Relaxed structures from a DFT study of an O vacancy near the interface of amorphous Al2O3 on amorphous InGaZn4O7

They can include metastable forms and reference structures, such as a clean host or a free molecule. Learned potentials proposed many of the starting structures, and made any amorphous part.

A periodic cell (Al52Ga11In11O154Zn44, charge -1, net moment 1 μB), relaxed in HSE06:
272
Lattice="11 0 0 0 11 0 0 0 25.5228" pbc="T T T"
Al 3.639 1.338 0.014
Zn 3.572 4.378 0.048
O 5.523 3.854 0.13
Zn 0.585 1.33 0.215
O 8.583 7.74 0.177
Al 10.708 4.57 0.338
Zn 2.22 6.973 0.418
Zn 5.102 8.636 0.372
Ga 6.668 0.486 0.492
Zn 10.534 7.891 0.455
O 7.028 9.718 0.567
In 7.606 5.81 0.673
O 3.213 8.835 0.783
Zn 8.66 2.282 1.421
O 3.007 5.587 1.447
O 6.047 7.202 1.401
O 3.972 1.849 1.672
O 10.456 1.527 1.825
O 7.821 3.991 2.045
O 6.902 1.348 2.097
O 10.895 4.455 2.118
O 0.889 7.566 2.09
In 7.761 8.441 2.128
In 5.786 3.196 2.213
Zn 4.484 6.547 2.356
Zn 1.375 5.665 2.632
O 8.733 6.603 2.606
Zn 2.354 8.884 2.654
Zn 10.742 10.879 2.832
Ga 3.063 0.943 3.024
O 9.543 9.349 2.957
O 1.697 10.681 2.993
Zn 0.346 2.771 3.168
O 4.996 4.916 3.256
Zn 10.476 7.645 3.534
O 3.806 7.894 3.63
In 8.989 4.809 3.682
O 6.954 9.561 3.655
O 4.423 0.008 3.828
Zn 6.333 0.627 3.84
O 2.2 2.433 3.793
O 5.537 2.552 4.33
In 3.573 3.849 4.44
O 1.993 5.389 4.505
Zn 5.258 8.972 4.459
Ga 8.65 9.986 4.614
O 10.221 3.329 4.716
O 10.264 0.139 4.805
O 0.963 8.382 4.81
Zn 5.758 5.763 4.862
O 10.048 6.22 5.103
Zn 2.62 7.265 5.088
O 7.579 5.033 5.29
Zn 0.982 10.325 5.32
O 7.658 0.399 5.369
O 6.358 7.397 5.616
Zn 4.248 0.56 5.684
O 8.961 8.584 5.779
Zn 9.413 1.591 5.895
In 0.497 4.669 5.889
Ga 8.142 6.838 5.934
O 4.596 4.628 6.054
O 2.396 0.371 6.202
In 6.442 3.243 6.172
O 4.971 9.766 6.227
In 10.805 7.896 6.537
O 3.243 7.73 6.855
Zn 6.579 10.806 6.902
O 5.371 1.48 7.017
Zn 1.478 1.784 7.05
O 8.174 2.473 7.144
Zn 5.333 8.125 7.243
O 0.782 9.512 7.379
Zn 2.876 9.643 7.371
O 0.559 6.205 7.509
O 10.678 1.479 7.594
O 8.674 6.878 7.769
Zn 4.617 5.095 7.957
O 6.206 4.046 8.187
Zn 2.33 6.831 8.267
Ga 1.804 3.901 8.39
O 6.718 9.623 8.427
Zn 9.672 2.878 8.548
Zn 4.205 1.241 8.556
O 5.532 6.736 8.564
Zn 0.039 10.816 8.592
O 2.527 2.203 8.835
Zn 6.969 2.375 8.787
Zn 7.254 5.637 8.828
O 3.824 10.355 8.935
Zn 10.195 5.747 8.974
O 3.028 5.098 9.084
In 8.304 8.515 9.117
O 8.735 4.487 9.364
O 0.333 3.998 9.474
O 9.498 10.126 9.669
O 5.652 1.424 9.928
O 2.376 7.744 9.908
O 8.533 2.053 10.078
Zn 5.677 10.264 10.072
O 1.156 10.988 10.217
O 10.443 7.133 10.31
O 7.506 7.129 10.433
Zn 5.5 7.299 10.408
In 2.832 9.645 10.684
Ga 8.558 0.375 10.796
In 2.113 1.734 10.92
Ga 8.398 3.692 11.107
Ga 1.085 7.274 11.091
Zn 3.439 5.11 11.178
O 4.745 8.876 11.253
O 7.162 10.403 11.349
Ga 5.375 2.481 11.393
O 6.583 3.892 11.386
Zn 0.379 4.416 11.409
Zn 10.776 9.978 11.363
O 3.676 3.191 11.486
Zn 8.958 6.975 11.733
O 3.421 0.351 11.826
O 9.566 4.942 11.864
O 4.907 6.146 11.945
O 1.177 8.84 12.05
O 9.784 0.425 12.147
O 1.692 5.777 12.074
O 0.716 2.659 12.163
O 9.378 8.663 12.671
Zn 6.439 5.314 12.782
O 8.454 2.635 12.903
Zn 4.705 7.861 12.973
Zn 7.716 9.598 13.011
O 5.597 1.643 13.139
Ga 10.176 1.963 13.104
Al 4.072 0.554 13.42
O 7.97 6.247 13.628
Zn 0.002 8.604 13.693
Zn 9.641 5.3 13.808
O 2.991 7.55 13.892
Al 1.997 6.08 14.029
Ga 7.099 2.423 14.114
Zn 1.545 2.711 14.136
Zn 4.296 3.26 14.088
O 6.314 8.342 14.105
O 2.723 4.442 14.242
O 0.218 6.696 14.248
O 3.162 1.677 14.314
O 6.173 4.071 14.347
O 4.202 10.009 14.345
O 0.157 1.273 14.438
O 10.557 3.778 14.402
O 7.197 10.647 14.613
O 1.224 9.651 14.847
Al 7.54 7.333 14.978
Al 2.837 8.937 14.952
Al 5.77 9.775 15.252
Al 0.354 0.022 15.567
O 7.783 1.891 15.775
O 9.001 7.848 15.86
Al 8.111 0.182 15.987
O 4.335 5.694 16.018
O 1.82 6.012 16
O 9.704 10.435 15.97
Al 10.767 3.799 16.116
Al 5.886 4.782 16.059
Al 0.196 6.719 16.064
O 4.586 3.251 16.172
Al 2.955 4.443 16.15
O 6.789 6.385 16.232
O 1.492 3.266 16.271
O 5.323 0.171 16.563
O 10.103 5.441 16.603
O 3.164 8.424 16.594
O 6.328 8.902 16.698
O 7.394 4.169 16.976
Al 9.719 8.973 16.97
O 0.9 0.553 17.068
Al 4.838 1.788 17.118
O 0.32 8.198 17.071
O 9.844 2.9 17.244
Al 3.497 6.492 17.41
Al 1.62 2.008 17.536
Al 7.963 2.55 17.518
Al 8.549 5.371 17.548
O 7.728 10.994 17.73
Al 6.409 7.457 17.789
Al 1.911 8.655 17.838
O 3.285 1.532 17.949
O 3.062 4.729 17.938
Al 6.071 10.242 17.978
O 6.171 2.341 18.207
O 5.011 6.564 18.44
O 7.769 6.597 18.567
O 2.408 7.197 18.627
O 9.487 9.434 18.672
O 2.212 10.038 18.843
O 1.092 2.944 18.93
O 8.794 1.894 19.072
Al 10.196 3.077 19.1
O 9.162 4.576 19.101
O 5.988 8.818 19.078
Al 8.937 0.136 19.235
O 5.088 0.128 19.329
Al 3.329 0.337 19.256
Al 2.514 4.186 19.495
Al 5.741 3.094 19.722
O 3.946 3.1 20.101
O 6.451 4.688 20.051
O 1.139 5.292 20.076
Al 5.193 5.929 20.076
Al 10.009 8.509 20.065
Al 8.178 5.63 20.153
O 0.735 8.41 20.151
O 10.679 0.249 20.262
Al 2.035 6.955 20.339
Al 1.183 10.143 20.432
O 9.329 7.003 20.456
O 3.574 5.57 20.63
Al 5.056 8.632 20.57
O 7.765 10.806 20.557
O 2.454 0.41 20.796
Al 6.113 0.338 20.868
O 10.53 3.023 20.937
O 3.329 8.32 20.974
O 5.906 2.061 21.142
O 5.873 7.147 21.184
Al 0.577 4.348 21.422
O 9.527 9.183 21.644
Al 10.753 1.423 21.664
O 5.314 9.973 21.657
Al 4.256 2.622 21.844
O 2.2 3.75 22.028
O 8.391 5.543 22.015
O 1.852 6.634 22.138
Al 9.045 7.291 22.186
Al 8.42 10.481 22.228
O 0.954 10.07 22.364
O 9.247 1.119 22.522
Al 3.296 5.322 22.504
Al 2.355 0.31 22.593
O 3.97 1.134 22.765
O 4.727 4.072 22.799
Al 2.999 8.049 22.751
O 1.077 1.617 22.913
O 6.851 0.318 22.98
O 10.8 4.804 22.954
O 7.651 7.922 23.01
O 4.234 6.807 23.147
Al 5.995 7.202 23.083
Al 8.97 4.582 23.338
O 10.46 7.482 23.256
O 7.573 3.374 23.381
Al 10.631 9.294 23.378
Al 5.082 10.545 23.382
Al 7.912 1.656 23.542
O 3.275 9.823 23.471
Al 0.844 6.347 23.659
Al 1.656 3.258 23.764
O 8.977 9.934 23.892
Al 6.056 4.208 23.984
O 2.29 5.074 24.074
O 5.771 8.853 24.083
O 6.559 5.863 24.2
O 1.97 7.841 24.227
Al 7.72 8.87 24.559
O 3.033 2.728 24.741
Al 2.139 9.548 25.002
O 5.068 0.394 25.068
O 0.412 3.152 25.09
O 9.1 4.734 25.111
O 0.318 9.506 25.078
O 8.027 1.473 25.262
O 2.193 0.312 25.434
O 0.356 6.138 25.413

A periodic cell (Al104Ga22In22O309Zn88, charge +2), relaxed in HSE06:
545
Lattice="11 11 0 -11 11 0 0 0 25.5228" pbc="T T T"
Zn 3.58 4.385 0.035
Al -7.378 12.347 0.029
Al 3.621 12.335 0.026
Zn 3.587 15.384 0.033
Zn 0.568 1.354 0.148
O -2.442 7.759 0.145
Zn 0.566 12.335 0.128
O -5.473 14.876 0.138
O 5.544 14.91 0.166
O -2.428 18.757 0.155
Al -0.327 4.6 0.349
Zn 2.258 6.937 0.341
Zn -5.923 8.637 0.339
Zn 5.101 8.638 0.342
Al -0.307 15.588 0.32
Zn 2.27 17.942 0.314
Zn -0.499 7.911 0.377
Zn -0.47 18.9 0.423
Ga -4.342 11.487 0.474
Ga 6.642 11.481 0.48
In -3.474 5.815 0.635
O -3.989 9.724 0.551
O 6.999 9.714 0.554
In -3.408 16.831 0.637
O -7.809 8.832 0.749
O 3.213 8.816 0.762
O 3.001 5.591 1.446
O -5.025 7.213 1.38
O 6.02 7.208 1.388
Zn 8.628 13.245 1.406
Zn -2.341 13.277 1.373
O 3.003 16.603 1.415
O 3.978 12.843 1.685
O -7.047 12.872 1.692
O -0.537 1.559 1.82
O -0.535 12.544 1.792
O -3.177 14.957 2.019
O -3.21 3.896 2.067
O -0.138 4.484 2.147
O 0.913 7.588 2.15
In -3.256 8.43 2.078
In 7.754 8.441 2.086
O -4.103 12.342 2.082
O 6.865 12.314 2.096
O -0.122 15.47 2.105
O 0.869 18.592 2.103
In -5.206 14.185 2.183
Zn 4.481 6.544 2.342
In 5.74 14.166 2.255
Zn 4.473 17.502 2.369
O -2.489 6.517 2.481
O -2.355 17.571 2.533
Zn 1.376 5.697 2.587
Zn -8.619 8.875 2.574
Zn 2.429 8.878 2.593
Zn 1.375 16.694 2.554
Zn -0.282 10.882 2.725
Zn 10.71 10.876 2.728
O -1.437 9.33 2.914
O -1.453 20.344 2.929
O -9.311 10.673 3.013
O 1.699 10.651 3.037
Ga -7.923 11.943 3.041
Ga 3.078 11.95 3.035
Zn 0.356 13.782 3.135
Zn 0.365 2.784 3.151
O -6.016 15.9 3.219
O 4.883 15.847 3.296
Zn -0.495 18.686 3.542
In -2.083 4.816 3.585
Zn -0.413 7.776 3.589
O -7.197 7.904 3.6
O -4.014 9.575 3.605
O 6.967 9.554 3.623
In -2.032 15.808 3.604
O 3.811 7.878 3.652
O 2.2 2.425 3.845
O -6.576 11.003 3.833
Zn -4.674 11.625 3.825
Zn 6.297 11.611 3.845
O 2.193 13.417 3.798
O 4.386 10.99 3.869
O -5.455 13.566 4.294
In 3.612 3.818 4.432
Zn -5.682 8.909 4.4
O 5.563 13.512 4.353
O 1.974 16.438 4.435
O 1.996 5.382 4.498
Zn 5.329 8.897 4.455
Ga -2.334 10.01 4.55
Ga 8.65 9.987 4.569
In 3.455 14.836 4.632
O -0.715 3.402 4.738
O -0.689 11.147 4.738
O 10.284 11.159 4.743
O -0.765 14.382 4.668
Zn -5.205 5.657 4.817
Zn -5.194 16.716 4.807
O -1.069 6.356 4.911
O 0.938 19.378 4.879
O 0.951 8.366 4.994
Zn -9.944 10.333 5.04
Zn 1.086 10.341 5.037
O -1.03 17.296 4.999
Zn 2.62 18.289 5.045
Zn 2.651 7.286 5.128
O -3.372 4.977 5.283
O -3.293 11.426 5.312
O 7.677 11.396 5.332
O -3.393 15.988 5.253
O -4.635 7.334 5.491
In 0.305 4.948 5.643
O 6.389 7.351 5.566
Zn -6.711 11.408 5.734
In 0.398 15.814 5.726
O -2.053 8.65 5.758
Zn 4.229 11.408 5.76
O -2.042 19.627 5.771
Ga -2.867 6.883 5.859
Zn -1.545 12.523 5.912
Zn 9.428 12.493 5.906
Ga -2.827 17.846 5.878
O 4.612 4.649 6.006
O -8.593 11.162 6.133
In -4.509 14.193 6.132
O 4.676 15.588 6.088
O -5.85 9.692 6.17
O 5.112 9.709 6.205
In 6.463 14.175 6.167
O 2.365 11.127 6.255
In -0.224 18.955 6.608
In -0.289 7.954 6.69
O 1.8 14.538 6.669
O 3.258 18.695 6.819
O 3.255 7.678 6.915
Zn -4.301 10.751 6.887
Zn 6.648 10.801 6.902
O -5.507 12.4 6.936
O 5.352 12.432 7.033
Zn -9.426 12.527 7.132
Zn 1.507 12.617 7.054
O 8.184 13.349 7.138
O -2.746 13.476 7.113
Zn -5.679 8.076 7.184
Zn 5.346 8.122 7.249
O 0.589 6.042 7.377
Zn -8.254 9.539 7.387
O 0.574 17.147 7.397
Zn 2.72 9.528 7.492
O -0.237 1.507 7.59
O -0.301 12.389 7.623
O 0.747 20.435 7.611
O -2.214 6.924 7.665
O -2.224 17.902 7.707
O 0.764 9.231 7.838
Zn 4.727 5.138 7.878
Zn 4.755 16.07 7.981
O -8.112 13.477 8.056
O -4.726 15.03 8.111
O 6.365 15.036 8.177
Zn 2.351 17.734 8.204
Zn 2.307 6.741 8.286
Zn -1.358 2.789 8.497
O -5.324 6.719 8.474
O 5.668 6.763 8.544
O -4.175 9.666 8.478
O 6.808 9.687 8.47
Zn -6.715 12.176 8.48
Ga 1.983 14.808 8.519
Zn 4.211 12.136 8.591
Zn -1.274 13.836 8.558
Zn 0.033 10.79 8.713
Zn -3.971 13.351 8.734
Zn 0.074 21.848 8.705
Zn -3.544 5.603 8.779
O -7.19 10.325 8.819
Zn 6.959 13.316 8.805
Zn -3.669 16.618 8.776
O 3.818 10.25 8.942
O 2.547 13.091 8.911
Zn -0.748 16.713 8.943
Zn -0.493 5.566 9.052
In -2.626 8.491 9.133
In 8.379 8.525 9.086
O 3.154 16.081 9.087
O 3.292 5.229 9.164
O -2.029 4.423 9.321
O -2.224 15.467 9.348
Ga 2.492 3.613 9.395
O 0.396 15 9.399
O 0.735 4.008 9.649
O 9.538 10.14 9.713
O -1.512 10.121 9.781
O 2.39 18.691 9.824
O -5.299 12.402 9.851
O 5.661 12.393 9.944
O 2.439 7.557 10.053
Zn -5.267 10.236 10.101
Zn 5.717 10.259 10.106
O -2.455 13.048 10.079
O 8.553 13.033 10.076
O -0.558 7.1 10.235
Zn -5.424 7.196 10.344
O 1.18 10.961 10.312
O -9.754 11.063 10.304
O -0.516 18.112 10.263
O -3.415 7.03 10.367
Zn 5.68 7.352 10.411
O -3.384 18.128 10.392
In -8.105 9.573 10.57
In 2.844 9.598 10.721
Ga 8.573 11.375 10.837
Ga -2.468 11.39 10.857
O -7.545 13.989 10.939
Zn 3.392 5.919 11.046
In 2.151 12.694 11.011
Ga 1.126 18.25 11.047
Ga -2.536 3.664 11.12
O -6.196 8.764 11.142
Ga -2.638 14.68 11.098
Ga 0.976 7.316 11.157
O 4.779 8.858 11.238
Zn 3.474 16.094 11.228
Ga -5.717 13.487 11.253
O -4.49 14.885 11.348
O 6.64 14.892 11.326
O 7.185 10.405 11.391
Ga 5.421 13.48 11.402
Zn 0.385 15.402 11.371
Zn -0.236 20.918 11.39
Zn 0.441 4.421 11.548
Zn -0.221 10.047 11.489
O -3.879 10.469 11.46
O 3.715 14.176 11.499
In -8.923 12.457 11.612
O -7.28 11.153 11.705
Zn -1.98 17.953 11.72
Zn -2.048 6.946 11.753
O 3.482 11.302 11.835
O -1.43 15.922 11.839
O -1.408 4.944 11.888
O -6.034 6.116 11.928
O 5.007 6.241 11.98
O 1.717 16.76 12.037
O 1.23 19.826 11.991
O 1.685 5.853 12.149
O 1.177 8.854 12.095
O 9.804 11.393 12.187
O -1.257 11.468 12.225
O 0.72 13.673 12.165
O 0.578 2.67 12.281
O -1.595 8.642 12.673
O -1.571 19.643 12.659
Zn -4.523 5.273 12.786
Zn -4.55 16.275 12.802
O -2.582 2.607 12.896
Zn -6.255 7.841 12.923
O -2.585 13.669 12.886
Zn 4.799 7.947 13.023
Zn 7.797 9.64 13.047
Zn -3.251 9.598 13.059
O 5.62 12.642 13.136
O -5.487 12.768 13.102
Ga -0.903 1.93 13.199
Ga -0.835 13.029 13.158
Al -6.824 11.492 13.338
Al 4.122 11.543 13.428
O -3.022 6.264 13.624
O -3.016 17.23 13.621
O -8.076 12.661 13.662
Zn 0.064 19.57 13.671
Zn -0.013 8.573 13.781
Zn -1.334 16.293 13.787
Zn -1.36 5.317 13.861
O 3.063 7.545 13.917
O 3.024 18.559 13.863
Al 2.028 17.085 14.038
Al 2.048 6.089 14.085
O -4.69 8.355 14.11
O 6.414 8.41 14.106
Ga -3.914 13.443 14.114
Zn -6.758 14.219 14.079
Zn 4.307 14.262 14.095
Ga 7.091 13.403 14.151
Zn 1.571 13.69 14.154
O 2.723 15.437 14.233
O 0.238 17.665 14.215
Zn 1.414 2.785 14.279
O 2.687 4.41 14.253
O 0.261 6.669 14.327
O 3.188 12.665 14.296
O 4.258 9.997 14.35
O -6.791 10.052 14.375
O 0.194 12.262 14.424
O -0.506 14.73 14.406
O -4.847 15.07 14.402
O 6.185 15.066 14.351
O 0.118 1.251 14.504
O -0.542 3.761 14.495
O -3.836 10.689 14.617
O 7.235 10.727 14.61
O 1.242 20.644 14.818
Al -8.141 8.932 14.947
O 1.25 9.647 14.864
Al -3.371 18.373 14.946
Al -3.466 7.34 14.992
Al 2.873 8.944 14.968
Al -5.227 9.772 15.284
Al 5.832 9.823 15.274
Al -10.655 10.972 15.593
Al 0.365 11.022 15.572
O -1.996 7.862 15.837
O -3.221 12.913 15.764
O 7.803 12.925 15.798
O -1.879 18.794 15.83
O -1.297 10.436 15.951
O 9.692 10.406 15.988
Al -2.885 11.2 15.985
Al 8.135 11.22 16.017
O -6.771 13.917 16.002
Al -4.963 15.928 16.02
O 4.339 16.695 16.012
O 1.833 17.044 15.979
Al 0.189 17.747 16.046
O 4.384 5.511 16.067
O 1.913 6.002 16.059
Al 0.268 6.678 16.143
Al -0.235 14.786 16.119
Al 2.957 15.449 16.147
Al 5.892 15.781 16.075
Al -0.303 3.778 16.204
Al 2.975 4.311 16.192
O -4.204 6.381 16.241
O 4.583 14.255 16.167
O -4.241 17.522 16.178
O 1.425 3.236 16.318
O 1.49 14.267 16.258
O -7.816 8.437 16.591
O 3.204 8.418 16.599
O -5.712 11.13 16.593
O 5.341 11.192 16.569
O -0.841 16.433 16.619
O -0.875 5.441 16.678
O -4.616 8.903 16.706
O 6.47 8.985 16.714
O -3.555 15.24 16.947
O -3.606 4.169 17.01
Al -1.271 8.968 16.96
Al -1.272 19.955 16.994
O 0.338 8.195 17.08
O -10.075 11.501 17.08
O 0.874 11.568 17.08
Al -6.242 12.727 17.146
Al 4.829 12.803 17.128
O 0.345 19.22 17.075
O -1.187 2.85 17.323
O -1.179 13.921 17.256
Al 3.486 6.411 17.405
Al 3.496 17.495 17.406
Al 1.613 13.015 17.54
Al -3.061 13.575 17.505
Al 1.576 1.972 17.605
Al -2.463 5.378 17.588
Al 7.932 13.533 17.582
Al -2.351 16.361 17.603
O -3.281 11.035 17.725
Al -4.595 7.459 17.799
Al 6.421 7.503 17.788
Al 1.947 8.641 17.841
O 7.745 11.105 17.763
Al 1.932 19.67 17.842
O 3.275 12.538 17.944
O 3.049 15.736 17.928
O 3.078 4.653 17.97
Al -4.919 10.244 17.993
Al 6.102 10.293 18
O -7.761 12.516 18.035
O -4.896 13.434 18.129
O 6.143 13.362 18.226
O -5.992 6.558 18.434
O 5.018 6.573 18.409
O -3.212 17.603 18.527
O -3.241 6.613 18.59
O 2.411 7.163 18.617
O 2.41 18.203 18.626
O -1.527 9.441 18.657
O -1.541 20.448 18.678
O 2.229 10.035 18.835
O -8.772 10.024 18.884
O 1.077 13.955 18.925
O 1.052 2.934 18.979
O -1.848 4.595 19.138
O -5.051 8.824 19.076
O 5.965 8.839 19.062
O -2.249 12.919 19.077
Al -0.815 14.07 19.117
O -1.823 15.588 19.149
Al -0.842 3.086 19.172
Al -2.068 11.153 19.226
O 8.744 12.933 19.184
O -5.89 11.17 19.331
O 5.092 11.155 19.335
Al 8.937 11.169 19.274
Al -7.663 11.32 19.312
Al 3.331 11.347 19.253
Al 2.493 4.164 19.534
Al 2.501 15.195 19.485
Al -5.285 14.113 19.702
Al 5.726 14.112 19.744
O -4.565 15.707 20.036
O -4.562 4.704 20.075
O 1.122 5.296 20.08
Al -5.821 5.94 20.077
Al 5.171 5.946 20.055
O 0.728 8.416 20.129
Al -1.001 8.515 20.053
O -7.065 14.101 20.141
O 3.928 14.115 20.107
O 1.131 16.296 20.076
Al -1.012 19.524 20.072
Al -2.84 5.645 20.178
O -0.332 11.262 20.244
Al -2.852 16.645 20.161
O 0.713 19.412 20.165
Al 2.019 6.954 20.33
O 10.671 11.265 20.274
Al 2.017 17.962 20.334
Al 1.175 10.151 20.404
O -1.675 7.012 20.471
Al -9.827 10.142 20.451
O -3.238 10.8 20.547
O -1.715 18.028 20.457
O 3.561 5.577 20.634
Al -5.971 8.645 20.573
Al 5.033 8.652 20.559
O 7.743 10.797 20.569
O 3.562 16.583 20.637
O -8.564 11.418 20.825
O 2.435 11.43 20.781
Al -4.877 11.354 20.878
Al 6.102 11.359 20.885
O -0.468 14.018 20.948
O -0.491 3.047 21
O -7.697 8.336 20.979
O 3.307 8.33 20.966
O -5.071 13.085 21.128
O -5.153 7.164 21.186
O 5.851 7.163 21.168
O 5.886 13.081 21.164
Al 0.55 4.387 21.444
Al 0.571 15.352 21.42
O -1.466 9.194 21.643
O -5.717 9.997 21.648
Al -0.255 1.433 21.692
O 5.28 9.991 21.653
Al -0.247 12.416 21.667
O -1.477 20.199 21.657
Al 4.23 13.638 21.85
Al -6.703 13.623 21.857
O -2.627 5.565 22.037
O 2.189 14.754 22.046
O -2.633 16.557 22.021
O 2.162 3.79 22.055
O 1.827 6.644 22.139
O 1.833 17.636 22.137
Al -1.968 7.31 22.192
Al -2.588 10.485 22.215
Al 8.401 10.487 22.233
Al -1.979 18.304 22.187
O 0.94 10.086 22.345
O -10.065 10.09 22.381
Al 3.278 5.336 22.504
O -1.761 12.124 22.511
O 9.232 12.123 22.532
Al 3.281 16.341 22.505
Al -8.655 11.33 22.606
Al 2.344 11.317 22.571
Al -8.027 8.069 22.742
Al 2.974 8.065 22.736
O 3.945 12.149 22.773
O -7.03 12.151 22.779
O -6.287 15.081 22.82
O 4.702 15.082 22.823
O 1.067 12.613 22.944
O 1.065 1.628 22.961
O -0.22 4.844 22.986
O 7.625 7.94 22.995
O -3.372 7.953 22.989
O -4.166 11.333 22.96
O 6.826 11.33 22.98
O -0.213 15.821 22.95
O 4.211 6.826 23.147
Al -5.027 7.227 23.069
Al 5.971 7.22 23.064
O -6.791 6.833 23.162
O -0.566 7.507 23.286
Al -2.037 15.587 23.325
O -0.572 18.494 23.269
Al -2.049 4.598 23.351
Al -0.385 9.322 23.356
Al -5.939 10.565 23.374
Al 5.058 10.561 23.373
O -3.437 14.385 23.383
O 7.559 14.387 23.399
Al -0.395 20.311 23.374
O -7.747 9.849 23.481
O 3.247 9.842 23.475
Al -3.099 12.665 23.52
Al 7.891 12.665 23.537
Al 0.81 17.358 23.639
Al 0.816 6.367 23.657
Al 1.643 3.286 23.776
Al 1.653 14.272 23.769
O 8.954 9.948 23.898
O -2.036 9.956 23.884
Al -4.946 15.225 23.981
Al 6.043 15.222 23.985
O 2.287 5.108 24.102
O -5.248 8.879 24.067
O 5.749 8.87 24.064
O 2.283 16.093 24.086
O -4.465 5.884 24.188
O 1.94 7.865 24.217
O -4.465 16.886 24.203
O 1.924 18.875 24.202
Al -3.3 8.894 24.536
Al 7.698 8.882 24.54
O -7.993 13.738 24.765
O 3.012 13.732 24.772
Al -8.891 9.569 24.99
Al 2.124 9.561 24.996
O 0.394 3.191 25.109
O -1.933 4.752 25.132
O 0.301 9.544 25.074
O -5.949 11.412 25.076
O 5.044 11.398 25.069
O 0.39 14.168 25.079
O -1.915 15.747 25.103
O 0.29 20.54 25.088
O -2.982 12.471 25.241
O 8.009 12.461 25.258
O 0.348 6.165 25.442
O 0.353 17.154 25.414
O -8.822 11.319 25.488
O 2.184 11.303 25.514
